Relaxed surfaces of ThCu4Al8 (I4/mmm)

Miller indices refer to the conventional cell with roughly a = 8.8 Å, c = 5.1 Å. A slab's termination, or an adsorbate's site, needn't be the most stable one. Unless it was free, the lattice is the bulk crystal's, which may come from another functional.

A (001) slab (32 Al, 16 Cu and 4 Th atoms), relaxed in r2SCAN:
52
Lattice="8.8593 0 0 0 8.8593 0 0 0 25.84" pbc="T T F"
Cu 2.085 2.085 8.161
Cu 6.774 6.774 8.161
Al 4.423 2.481 8.944
Al 2.481 4.423 8.944
Al 6.378 4.436 8.944
Al 4.436 6.378 8.944
Th 0 0 9.078
Al 3.109 0.042 9.086
Al 0.042 3.109 9.086
Al 8.817 5.751 9.086
Al 5.751 8.817 9.086
Cu 6.681 2.178 10.157
Cu 2.178 6.681 10.157
Cu 2.321 2.321 10.591
Cu 6.538 6.538 10.591
Al 1.964 0.004 11.621
Al 4.447 1.322 11.569
Al 0.004 1.964 11.621
Al 1.322 4.447 11.569
Th 4.43 4.43 11.637
Al 7.537 4.412 11.569
Al 8.855 6.895 11.621
Al 4.412 7.537 11.569
Al 6.895 8.855 11.621
Cu 6.595 2.265 12.772
Cu 2.265 6.595 12.772
Cu 2.165 2.165 13.068
Cu 6.694 6.694 13.068
Th 0 0 14.203
Al 4.434 2.465 14.219
Al 2.465 4.434 14.219
Al 6.394 4.426 14.219
Al 4.426 6.394 14.219
Al 3.108 0.017 14.271
Al 0.017 3.108 14.271
Al 8.842 5.752 14.271
Al 5.752 8.842 14.271
Cu 6.751 2.109 15.249
Cu 2.109 6.751 15.249
Cu 2.251 2.251 15.683
Cu 6.608 6.608 15.683
Al 4.472 1.321 16.754
Th 4.43 4.43 16.762
Al 7.538 4.387 16.754
Al 1.321 4.472 16.754
Al 4.387 7.538 16.754
Al 6.911 0.006 16.896
Al 8.853 1.948 16.896
Al 0.006 6.911 16.896
Al 1.948 8.853 16.896
Cu 6.515 2.344 17.679
Cu 2.344 6.515 17.679

A (100) slab (24 Al, 12 Cu and 3 Th atoms), relaxed in r2SCAN with the first 13 atoms held:
39
Lattice="5.11 0 0 0 8.8593 0 0 0 27.5878" pbc="T T F"
Al 2.555 1.321 12.24
Al 0 2.474 12.24
Th 2.555 4.43 12.24
Al 0 6.386 12.24
Al 2.555 7.538 12.24
Al 0 0 13.561
Al 0 4.43 14.196
Cu 1.278 2.215 14.454
Cu 3.833 2.215 14.454
Cu 1.278 6.644 14.454
Cu 3.833 6.644 14.454
Al 2.555 0 14.713
Al 2.555 4.43 15.348
Al 2.555 2.017 7.74
Al 2.555 6.842 7.74
Th 0 0 7.832
Al 0 3.118 7.843
Al 0 5.742 7.843
Al 2.555 4.43 9.039
Al 2.555 0 9.711
Cu 1.279 2.208 10.059
Cu 3.831 2.208 10.059
Cu 1.279 6.652 10.059
Cu 3.831 6.652 10.059
Al 0 4.43 10.275
Al 0 0 10.898
Th 0 0 16.564
Al 2.555 1.976 16.683
Al 0 3.108 16.659
Al 0 5.751 16.659
Al 2.555 6.883 16.683
Al 2.555 4.43 18.282
Cu 1.229 2.177 18.77
Cu 3.881 2.177 18.77
Cu 1.229 6.682 18.77
Cu 3.881 6.682 18.77
Al 2.555 0 18.851
Al 0 4.43 19.147
Al 0 0 19.679

A (321) slab (40 Al, 20 Cu and 5 Th atoms), relaxed in r2SCAN with the first 19 atoms held:
65
Lattice="6.7655 0 0 1.9409 13.3854 0 0 0 26.6921" pbc="T T F"
Al 6.116 6.928 11.491
Al 2.035 1.762 11.792
Cu 5.318 4.602 12.239
Cu 6.289 11.295 12.239
Al 1.835 7.442 12.686
Al 4.52 2.276 12.987
Al 2.8 4.477 13.23
Al 1.625 10.186 13.217
Th 0 0 13.346
Cu 3.383 0 13.346
Cu 4.353 6.693 13.346
Al 7.081 3.2 13.475
Al 5.906 8.909 13.463
Al 4.187 11.109 13.706
Al 6.871 5.944 14.006
Cu 2.418 2.091 14.453
Cu 3.388 8.783 14.453
Al 6.671 11.623 14.9
Al 2.59 6.458 15.201
Cu 3.472 2.823 8.206
Al 7.845 12.456 8.34
Al 3.507 7.247 8.548
Al 5.539 1.736 8.626
Al 1.718 9.601 8.753
Al 2.935 0.408 8.882
Th 5.773 5.001 8.936
Cu 2.489 4.952 9.049
Al 6.104 8.243 8.979
Al 1.25 2.729 9.135
Cu 3.401 11.602 9.067
Al 5.89 10.993 9.456
Cu 1.421 7.105 10.008
Cu 0.492 0.408 10.113
Al 3.818 3.265 10.551
Al 8.352 11.465 10.799
Al 4.739 0.295 10.95
Al 3.556 6.016 11.01
Cu 6.296 2.503 11.116
Th 3.855 9.216 11.118
Al 1.063 4.691 11.209
Cu 7.24 9.189 11.17
Al 4.24 12.429 11.238
Al 4.484 0.961 15.434
Th 4.857 4.179 15.544
Al 7.64 8.711 15.457
Cu 1.453 4.185 15.555
Cu 2.398 10.871 15.566
Al 5.131 7.395 15.687
Al 3.971 13.066 15.714
Al 0.358 1.902 15.897
Al 4.896 10.206 16.304
Cu 7.286 6.309 16.647
Cu 8.215 12.959 16.587
Al 2.849 2.367 17.257
Cu 6.261 8.453 17.586
Al 7.388 10.674 17.57
Cu 5.355 1.695 17.666
Al 2.539 5.174 17.744
Th 2.849 8.401 17.738
Al 5.749 12.953 17.732
Al 7.024 3.728 17.992
Al 3.227 11.563 18.025
Al 5.219 6.248 18.194
Al 0.963 0.82 18.319
Cu 4.577 3.893 18.382

A (101) slab (24 Al, 12 Cu and 3 Th atoms), relaxed in r2SCAN with the first 15 atoms held:
39
Lattice="6.7655 0 0 0.9649 6.6963 0 0 0 28.5822" pbc="T T F"
Al 5.485 4.751 11.919
Al 2.035 1.763 12.236
Al 4.52 0.643 12.897
Cu 6.283 2.512 12.897
Al 1.281 4.382 12.897
Cu 3.383 5.86 12.897
Al 3.765 3.262 13.557
Al 0.316 0.274 13.874
Al 2.8 0.678 15.11
Cu 5.318 1.676 15.11
Al 1.07 2.675 15.11
Cu 2.418 5.025 15.11
Th 5.801 5.025 15.11
Al 3.555 3.079 16.346
Al 0.105 0.091 16.663
Al 3.881 3.361 8.083
Al 6.403 2.392 8.399
Al 3.281 5.996 8.399
Cu 4.415 0.878 8.641
Cu 1.499 4.245 8.641
Al 5.77 4.998 9.013
Al 2.151 1.863 9.303
Th 0.028 0.024 10.625
Cu 3.372 0.01 10.731
Al 4.742 2.369 10.706
Cu 0.491 3.336 10.731
Al 3.021 4.355 10.706
Cu 4.373 0.826 17.28
Al 6.105 2.721 17.343
Cu 1.441 4.21 17.28
Al 3.564 5.654 17.343
Al 1.844 1.597 17.929
Al 6.111 5.293 18.478
Cu 3.341 0.083 19.476
Al 5.889 1.014 19.521
Cu 0.559 3.295 19.476
Th 3.821 3.31 19.515
Al 1.844 5.684 19.521
Al 1.599 1.385 20.657

A (321) slab (40 Al, 20 Cu and 5 Th atoms), relaxed in r2SCAN with the first 23 atoms held:
65
Lattice="6.7655 0 0 1.9409 13.3854 0 0 0 26.2453" pbc="T T F"
Th 0 0 11.132
Cu 3.383 0 11.132
Cu 4.353 6.693 11.132
Al 5.906 8.909 11.248
Al 7.081 3.2 11.261
Al 4.187 11.109 11.491
Al 6.871 5.944 11.792
Cu 2.418 2.091 12.239
Cu 3.388 8.783 12.239
Al 6.671 11.623 12.686
Al 2.59 6.458 12.987
Al 4.52 0.982 13.217
Al 7.636 8.658 13.23
Cu 1.453 4.181 13.346
Th 4.836 4.181 13.346
Cu 2.423 10.874 13.346
Al 5.151 7.381 13.475
Al 3.976 13.09 13.463
Al 0.316 1.905 13.706
Al 4.941 10.125 14.006
Cu 7.253 6.272 14.453
Cu 8.224 12.965 14.453
Al 2.8 2.419 14.9
Cu 1.532 7.02 8.21
Cu 0.271 0.29 8.303
Al 3.923 3.305 8.339
Al 8.314 11.335 8.489
Al 3.598 5.935 8.633
Al 4.584 0.456 8.705
Al 1 4.617 8.899
Th 3.875 9.145 8.942
Al 4.243 12.377 8.939
Cu 6.265 2.49 9.026
Cu 7.299 9.119 9.061
Al 6.083 6.902 9.159
Al 1.99 1.826 9.423
Cu 6.266 11.265 10.038
Cu 5.311 4.596 10.12
Al 1.884 7.448 10.556
Al 4.476 2.272 10.789
Al 2.786 4.486 10.965
Al 1.643 10.201 11.001
Al 7.422 10.651 15.229
Al 2.548 5.151 15.436
Cu 6.305 8.377 15.523
Al 5.711 12.892 15.464
Cu 5.293 1.677 15.564
Th 2.929 8.367 15.584
Al 6.86 3.881 15.719
Al 3.211 11.58 15.678
Al 5.195 6.098 15.892
Al 1.022 0.999 16.304
Cu 4.328 3.761 16.597
Cu 5.354 10.458 16.673
Al 7.659 6.574 17.217
Al 3.516 1.466 17.569
Cu 3.402 5.972 17.627
Cu 4.321 12.62 17.589
Al 1.877 3.783 17.741
Al 7.431 9.309 17.726
Th 7.711 12.547 17.744
Al 6.113 2.376 18.014
Al 5.06 7.972 17.953
Al 3.263 10.354 18.145
Al 5.761 5.044 18.317

A (211) slab (32 Al, 16 Cu and 4 Th atoms), relaxed in r2SCAN with the first 20 atoms held:
52
Lattice="6.7655 0 0 -2.8947 9.4666 0 0 0 28.0848" pbc="T T F"
Al 0.105 5.624 12.04
Al -0.859 8.634 12.205
Al 4.52 0.467 12.264
Al 0.316 1.25 12.955
Cu 1.453 3.547 13.138
Th 4.836 3.547 13.138
Cu 3.388 8.281 13.138
Al 2.59 5.845 13.321
Al -1.614 6.628 14.013
Al 0.871 7.927 14.072
Al 2.8 1.471 14.237
Cu 5.318 0.588 14.704
Cu 0.488 5.321 14.704
Al -1.824 9.172 15.171
Al 0.105 2.715 15.336
Al 2.59 4.014 15.395
Al 5.151 4.797 16.087
Cu 4.353 2.362 16.269
Cu -0.477 7.095 16.269
Th 2.906 7.095 16.269
Al 4.483 1.055 7.963
Al 4.009 3.815 8.1
Cu -0.437 2.77 8.601
Cu 1.598 7.771 8.708
Al 2.039 2.197 8.904
Al 1.03 5.048 8.95
Al 3.575 6.351 8.965
Al -0.646 7.17 9.701
Cu 3.265 0.019 9.989
Th 3.874 9.427 9.954
Cu -1.405 4.725 10.081
Al 4.532 2.298 10.309
Al 0.36 3.109 10.906
Al 2.817 4.386 10.877
Al 1.857 7.372 11.127
Cu 2.41 1.765 11.621
Cu 4.363 6.498 11.562
Al 0.665 9.38 16.505
Al 6.107 0.736 17.153
Al 1.85 2.014 17.196
Al 0.834 5.084 17.442
Cu 3.359 4.103 17.73
Cu -1.429 8.874 17.873
Al -0.917 3.34 18.41
Al -1.783 6.28 18.575
Al 0.633 7.58 18.677
Cu 2.526 5.995 19.146
Cu 0.465 1.337 19.245
Al 3.219 8.46 19.308
Th 3.833 1.263 19.392
Al 1.624 3.537 19.594
Al 4.069 4.317 20.25

A (111) slab (48 Al, 24 Cu and 6 Th atoms), relaxed in r2SCAN with the first 29 atoms held:
78
Lattice="10.2274 0 0 -2.5532 9.9036 0 0 0 26.9086" pbc="T T F"
Al 2.561 3.16 11.179
Al 5.253 6.635 11.179
Th 7.674 1.978 11.77
Al 2.561 0.797 12.36
Al 7.542 7.225 12.36
Al 1.284 5.18 12.644
Al 2.978 7.367 12.644
Cu -1.273 4.949 12.76
Cu 3.841 4.949 12.76
Cu -2.549 9.901 12.76
Cu 2.564 9.901 12.76
Al 4.703 2.531 12.875
Al 6.398 4.717 12.875
Al 0.14 2.673 13.159
Al 5.121 9.101 13.159
Th 0.007 7.919 13.75
Al 2.428 3.263 14.34
Al 5.121 6.738 14.34
Al 6.398 1.218 14.624
Al 8.092 3.404 14.624
Cu 3.841 0.986 14.739
Cu 8.954 0.986 14.739
Cu 2.564 5.938 14.739
Cu 7.678 5.938 14.739
Al 1.284 0.755 14.855
Al 7.264 8.472 14.855
Al 0.007 5.139 15.139
Al 2.7 8.614 15.139
Th 5.121 3.957 15.729
Th 10.204 0.018 7.927
Al -0.235 5.273 8.501
Al 2.509 8.815 8.501
Al 3.886 3.192 8.65
Al 5.553 5.344 8.65
Al 7.235 0.508 8.734
Al 8.988 2.771 8.734
Cu 0.088 7.857 8.801
Cu 1.38 2.974 8.867
Cu 5.139 7.825 8.867
Cu 6.436 2.938 9.024
Al 2.735 0.612 9.058
Al 7.764 7.102 9.058
Th 2.591 5.918 9.774
Al 5.022 1.245 10.267
Al 7.722 4.73 10.267
Al 0.432 1.425 10.638
Al 6.402 9.13 10.638
Cu -0.002 3.935 10.827
Cu -1.262 8.903 10.768
Cu 3.864 8.923 10.827
Cu 5.114 3.962 10.851
Al -0.409 6.485 10.908
Al 1.292 8.681 10.908
Al -0.013 2.77 16.327
Al 4.989 9.224 16.327
Al -1.273 7.139 16.593
Al 0.443 9.354 16.593
Cu 2.596 2.013 16.663
Cu 7.679 1.974 16.665
Cu 1.279 6.934 16.735
Cu 6.373 6.887 16.663
Al 2.16 4.52 16.945
Al 3.837 6.684 16.945
Al 5.103 1.172 17.204
Al 7.814 4.67 17.204
Th 10.216 0.009 17.705
Al -0.069 5.311 18.425
Al 2.514 8.644 18.425
Cu 6.355 3.001 18.485
Cu 1.196 2.869 18.591
Cu -0.142 8.035 18.648
Cu 5.195 8.029 18.591
Al 3.831 3.175 18.708
Al 5.556 5.401 18.708
Al 7.217 0.567 18.855
Al 8.927 2.773 18.855
Al 2.851 0.661 18.997
Al 7.746 6.978 18.997

A (211) slab (32 Al, 16 Cu and 4 Th atoms), relaxed in r2SCAN with the first 18 atoms held:
52
Lattice="6.7655 0 0 -2.8947 9.4666 0 0 0 27.4531" pbc="T T F"
Al 0.316 3.081 11.998
Al 2.8 4.38 12.058
Al 1.835 7.39 12.223
Cu 2.418 1.774 12.69
Cu 4.353 6.507 12.69
Al 0.105 5.624 13.157
Al -0.859 8.634 13.321
Al 4.52 0.467 13.381
Al 0.316 1.25 14.072
Cu 1.453 3.547 14.255
Th 4.836 3.547 14.255
Cu 3.388 8.281 14.255
Al 2.59 5.845 14.438
Al -1.614 6.628 15.129
Al 0.871 7.927 15.189
Al 2.8 1.471 15.354
Cu 5.318 0.588 15.821
Cu 0.488 5.321 15.821
Al 1.282 3.586 7.824
Cu 2.481 5.779 8.131
Th -0.912 5.909 8.053
Al 3.529 8.148 8.078
Cu 0.372 1.108 8.322
Al -0.598 9.01 8.721
Al 4.671 0.851 8.863
Al 3.789 3.821 9.062
Cu -0.561 3.032 9.509
Cu 1.432 7.653 9.541
Al 2.051 2.031 9.97
Al 1.068 5.064 10.183
Al 3.573 6.399 10.247
Al -0.642 7.175 10.916
Cu 0.502 9.458 11.121
Th 3.852 9.464 11.148
Cu 5.311 4.733 11.153
Al 4.499 2.293 11.266
Al -1.852 9.203 16.285
Al 0.09 2.704 16.518
Al 2.535 4.001 16.527
Al 5.152 4.799 17.132
Cu 4.32 2.364 17.345
Cu -0.479 7.116 17.268
Th 2.894 7.137 17.471
Al 0.647 9.418 17.688
Al 6.126 0.74 18.46
Al 1.868 2.079 18.498
Al 0.876 4.993 18.581
Cu 3.359 4.312 18.832
Cu -1.52 8.834 18.773
Al 5.706 3.267 19.324
Al -1.612 6.02 19.549
Al 0.54 7.563 19.633

A (301) slab (40 Al, 20 Cu and 5 Th atoms), relaxed in r2SCAN with the first 19 atoms held:
65
Lattice="8.8593 0 0 4.4296 8.8529 0 0 0 28.4042" pbc="T T F"
Al 4.43 5.662 12.06
Al 1.956 2.212 12.924
Al 6.903 2.212 12.924
Cu 6.644 6.639 12.924
Cu 11.074 6.639 12.924
Al 8.859 7.615 13.787
Al 4.43 1.551 14.068
Al 3.109 4.424 14.202
Al 5.751 4.424 14.202
Th 8.859 4.424 14.202
Cu 6.644 8.851 14.202
Cu 11.074 8.851 14.202
Al 4.43 7.298 14.337
Al 8.859 1.233 14.617
Cu 2.215 2.21 15.481
Cu 6.644 2.21 15.481
Al 6.903 6.636 15.481
Al 10.815 6.636 15.481
Al 4.43 3.187 16.344
Al 2.397 2.217 7.879
Cu 6.551 6.487 8.098
Al 4.424 7.635 8.57
Al 8.83 1.591 8.875
Al 10.193 4.342 9.102
Th 4.423 4.388 9.058
Al 7.577 4.45 9.061
Al 8.804 7.348 9.119
Cu 6.594 8.835 9.192
Al 4.449 1.221 9.32
Cu 11.146 8.85 9.279
Al 11.288 6.591 10.213
Cu 6.601 2.26 10.267
Al 6.372 6.654 10.438
Cu 2.207 2.149 10.471
Al 8.842 3.186 11.183
Al 8.861 5.961 11.471
Cu 6.642 4.407 11.643
Al 7.554 8.85 11.631
Al 10.185 8.85 11.629
Al 4.429 2.839 11.727
Cu 2.224 4.422 11.656
Th 13.275 8.845 11.659
Cu 6.655 4.434 16.739
Al 4.434 6.008 16.676
Al 1.323 0.019 16.786
Th 4.437 0.005 16.751
Cu 2.235 4.439 16.754
Al 11.98 8.834 16.776
Al 8.898 2.893 16.945
Al 8.877 5.652 17.222
Cu 6.646 6.649 17.938
Al 6.405 2.229 17.959
Cu 11.117 6.653 18.085
Al 2.456 2.236 18.216
Al 4.439 7.625 19.08
Cu 6.603 0.019 19.161
Cu 6.716 8.838 19.176
Al 8.819 1.49 19.303
Th 4.508 4.452 19.341
Al 10.23 4.505 19.29
Al 7.607 4.445 19.417
Al 8.894 7.254 19.522
Al 4.469 1.208 19.836
Cu 6.61 2.318 20.296
Al 6.48 6.666 20.531

A (211) slab (64 Al, 32 Cu and 8 Th atoms), relaxed in r2SCAN:
104
Lattice="10.2274 0 0 -5.121 12.5244 0 0 0 28.1444" pbc="T T F"
Cu 5.132 10.702 8.077
Cu -0.15 10.806 8.186
Al 7.973 2.126 8.349
Al -0.031 4.057 8.443
Al 5.388 8.327 8.392
Al -2.63 10.378 8.401
Al 2.043 2.274 8.479
Al -0.486 8.472 8.487
Al 3.761 0.231 9.013
Al 1.265 6.437 9.04
Al 3.781 12.349 9.325
Cu 6.31 0.019 9.393
Th 5.1 3.086 9.354
Al 6.354 6.068 9.387
Cu 3.77 6.353 9.424
Th 2.519 9.364 9.351
Cu -1.278 6.242 9.509
Cu -3.887 12.486 9.504
Al 8.037 4.023 10.171
Al -2.585 8.402 10.247
Al -0.048 2.122 10.264
Al 2.406 4.204 10.351
Al 5.518 10.263 10.373
Al -0.117 10.458 10.566
Cu 2.546 1.517 10.965
Cu 7.656 1.535 10.972
Cu -0.001 7.813 10.977
Cu 5.142 7.815 11.011
Al 0.127 5.151 11.353
Al -2.433 11.421 11.397
Al 5.078 0.91 11.506
Al 2.527 7.211 11.53
Al 4.682 5.376 11.566
Al 2.172 11.632 11.579
Al 6.367 3.295 12.295
Al 3.813 9.564 12.347
Cu 3.811 3.128 12.466
Cu 8.93 3.13 12.502
Th 7.65 6.241 12.505
Cu 1.266 9.401 12.529
Th 10.225 0.001 12.566
Al 1.255 2.966 12.625
Cu 6.385 9.384 12.578
Al -1.301 9.217 12.685
Al 2.995 0.848 13.378
Al 2.551 5.317 13.385
Al 0.415 7.128 13.367
Al 0.014 11.59 13.436
Al 7.53 1.083 13.605
Al 4.975 7.344 13.604
Cu -0.01 4.7 14.038
Cu 5.097 4.684 14.05
Cu -2.558 10.953 14.106
Cu 2.562 10.969 14.095
Al 5.25 2.046 14.54
Al 2.685 8.309 14.54
Al 7.645 4.063 14.709
Al -0.442 2.281 14.766
Al -2.983 8.525 14.777
Al 5.109 10.337 14.76
Al 1.298 0.163 15.519
Al -1.267 6.436 15.46
Th 2.555 3.128 15.579
Cu 1.275 6.269 15.566
Cu 6.393 6.252 15.615
Th 0.01 9.413 15.639
Cu -1.27 12.523 15.643
Cu 8.969 0.001 15.678
Al 3.846 6.089 15.797
Al 1.292 12.358 15.849
Al 7.703 2.219 16.639
Al 5.487 4.022 16.566
Al 5.132 8.443 16.615
Al 2.977 10.277 16.578
Al -0.135 4.232 16.747
Al -2.695 10.502 16.791
Cu 2.517 7.839 17.134
Cu 0.008 1.612 17.18
Cu 5.124 1.594 17.172
Cu -2.567 7.84 17.168
Al 7.776 5.195 17.578
Al 2.142 5.39 17.772
Al 5.253 11.449 17.793
Al 2.601 1.007 17.88
Al 0.017 7.251 17.897
Al -0.378 11.63 17.973
Cu 1.319 3.167 18.641
Cu -1.289 9.411 18.635
Cu 3.89 9.301 18.72
Th 7.681 0.042 18.791
Cu 6.471 3.11 18.751
Al 3.879 3.305 18.819
Th 5.141 6.289 18.794
Al 1.305 9.585 18.758
Al 9.02 2.898 19.131
Al 6.394 9.216 19.105
Al 0.51 0.854 19.666
Al 0.062 5.275 19.743
Al -2.082 7.181 19.657
Al -2.536 11.597 19.702
Al 4.807 1.003 19.795
Al 2.272 7.326 19.753
Cu 7.81 4.847 19.958
Cu 2.528 4.951 20.067

A (310) slab (64 Al, 32 Cu and 8 Th atoms), relaxed in r2SCAN:
104
Lattice="5.11 0 0 0 28.0155 0 0 0 26.8262" pbc="T T F"
Cu 1.315 0.148 8.121
Cu 3.795 0.148 8.121
Al 2.555 2.283 8.261
Al 0 16.288 8.345
Al 2.555 22.188 8.34
Al 0 8.12 8.357
Al 2.555 9.151 8.506
Al 0 23.222 8.494
Al 2.555 6.506 9.002
Al 0 20.563 8.969
Th 2.555 25.225 9.13
Al 0 2.019 9.173
Th 0 11.111 9.187
Al 2.555 15.98 9.165
Cu 1.333 4.205 9.394
Cu 3.777 4.205 9.394
Cu 1.221 18.239 9.363
Cu 3.889 18.239 9.363
Al 2.555 13.094 9.659
Al 0 27.058 9.808
Al 0 14.137 10.044
Al 0 6.176 10.146
Al 2.555 20.212 10.101
Al 2.555 0.139 10.283
Cu 1.285 8.354 10.707
Cu 3.825 8.354 10.707
Cu 1.263 22.367 10.686
Cu 3.847 22.367 10.686
Al 2.555 10.552 10.996
Al 0 16.641 11.034
Al 0 24.566 10.97
Al 2.555 2.659 11.084
Al 0 3.723 11.449
Al 2.555 17.727 11.387
Al 2.555 14.946 11.735
Al 0 0.991 11.824
Cu 1.282 12.577 11.935
Cu 3.828 12.577 11.935
Th 0 19.619 12.049
Cu 1.28 26.592 11.992
Cu 3.83 26.592 11.992
Th 2.555 5.601 12.102
Al 0 10.213 12.136
Al 2.555 24.226 12.113
Al 0 7.447 12.697
Al 2.555 21.467 12.66
Al 2.555 0.639 12.946
Al 0 14.602 12.854
Al 2.555 8.543 13.042
Al 0 22.551 13.034
Cu 1.278 16.776 13.354
Cu 3.832 16.776 13.354
Cu 1.278 2.835 13.472
Cu 3.832 2.835 13.472
Al 2.555 11.068 13.784
Al 0 25.076 13.793
Al 2.555 18.971 13.881
Al 0 5.009 13.973
Al 0 12.164 14.129
Al 2.555 26.159 14.166
Al 0 9.398 14.69
Th 2.555 14.009 14.724
Al 2.555 23.4 14.714
Cu 1.28 21.035 14.834
Cu 3.83 21.035 14.834
Th 0 28.008 14.777
Cu 1.282 7.034 14.892
Cu 3.828 7.034 14.892
Al 0 18.62 15.002
Al 2.555 4.665 15.091
Al 2.555 1.884 15.44
Al 0 15.887 15.377
Al 2.555 16.951 15.742
Al 0 2.97 15.792
Al 2.555 9.059 15.831
Al 0 23.06 15.857
Cu 1.285 11.256 16.12
Cu 3.825 11.256 16.12
Cu 1.263 25.259 16.14
Cu 3.847 25.259 16.14
Al 2.555 19.472 16.543
Al 0 13.435 16.68
Al 2.555 27.415 16.725
Al 0 5.474 16.782
Al 0 20.569 17.018
Al 2.555 6.517 17.167
Cu 1.333 15.405 17.433
Cu 3.777 15.405 17.433
Cu 1.221 1.372 17.464
Cu 3.889 1.372 17.464
Th 0 8.5 17.639
Al 2.555 3.631 17.661
Al 0 17.591 17.653
Th 2.555 22.401 17.696
Al 2.555 13.104 17.824
Al 0 27.064 17.857
Al 2.555 10.459 18.32
Al 0 24.404 18.332
Al 0 3.323 18.481
Al 0 11.491 18.469
Al 2.555 25.438 18.486
Al 2.555 17.328 18.565
Cu 1.315 19.463 18.705
Cu 3.795 19.463 18.705

A (111) slab (48 Al, 24 Cu and 6 Th atoms), relaxed in r2SCAN with the first 28 atoms held:
78
Lattice="10.2274 0 0 -2.5532 9.9036 0 0 0 27.4991" pbc="T T F"
Al 4.982 1.284 11.77
Al 7.674 4.759 11.77
Al 0.418 1.426 12.053
Al 6.398 9.143 12.053
Cu 0.004 3.96 12.169
Cu 5.117 3.96 12.169
Cu -1.273 8.911 12.169
Cu 3.841 8.911 12.169
Al -0.41 6.493 12.285
Al 1.284 8.68 12.285
Al 2.561 3.16 12.569
Al 5.253 6.635 12.569
Th 7.674 1.978 13.159
Al 2.561 0.797 13.75
Al 7.542 7.225 13.75
Al 1.284 5.18 14.033
Al 2.978 7.367 14.033
Cu -1.273 4.949 14.149
Cu 3.841 4.949 14.149
Cu -2.549 9.901 14.149
Cu 2.564 9.901 14.149
Al 4.703 2.531 14.265
Al 6.398 4.717 14.265
Al 0.14 2.673 14.548
Al 5.121 9.101 14.548
Th 0.007 7.919 15.139
Al 2.428 3.263 15.729
Al 5.121 6.738 15.729
Al 4.849 9.228 7.926
Al -1.248 7.096 8.047
Al 0.467 9.301 8.068
Al 3.844 6.71 8.215
Cu 7.615 1.811 8.336
Al 2.185 4.419 8.251
Cu 6.472 7.046 8.329
Cu 2.671 1.847 8.378
Cu 1.319 6.81 8.419
Al 5.15 1.232 8.517
Al 7.663 4.645 8.602
Th 0.025 0.003 9.187
Al 2.575 8.688 9.715
Al -0.138 5.245 9.763
Al 3.869 3.2 10.027
Al 5.481 5.388 9.977
Al 8.99 2.786 10.144
Cu 1.31 2.981 10.195
Cu 6.406 2.973 10.242
Cu 0.01 7.907 10.24
Cu 5.082 7.89 10.258
Al 7.247 0.537 10.351
Al 2.692 0.655 10.592
Al 7.701 7.133 10.58
Th 2.581 5.923 11.211
Al 6.398 1.222 16.01
Al 8.102 3.422 15.987
Cu 3.821 0.971 16.093
Cu 8.943 1.002 16.129
Cu 2.564 5.937 16.085
Cu 7.703 5.962 16.066
Al 1.264 0.773 16.254
Al 7.246 8.469 16.264
Al 2.693 8.64 16.53
Al -0.015 5.18 16.664
Th 5.103 3.972 17.157
Al -0.065 2.795 17.835
Al 4.948 9.278 17.848
Cu 2.537 2.035 18.034
Cu 6.353 6.878 18.012
Cu 1.28 6.99 17.952
Cu 7.622 2.078 18.083
Al 0.387 9.395 18.127
Al 2.145 4.503 18.249
Al -1.31 7.129 18.178
Al 3.881 6.586 18.325
Al 7.933 4.637 18.407
Al 5.148 1.163 18.462
Th -2.541 9.882 18.984
Al 2.651 8.609 19.345
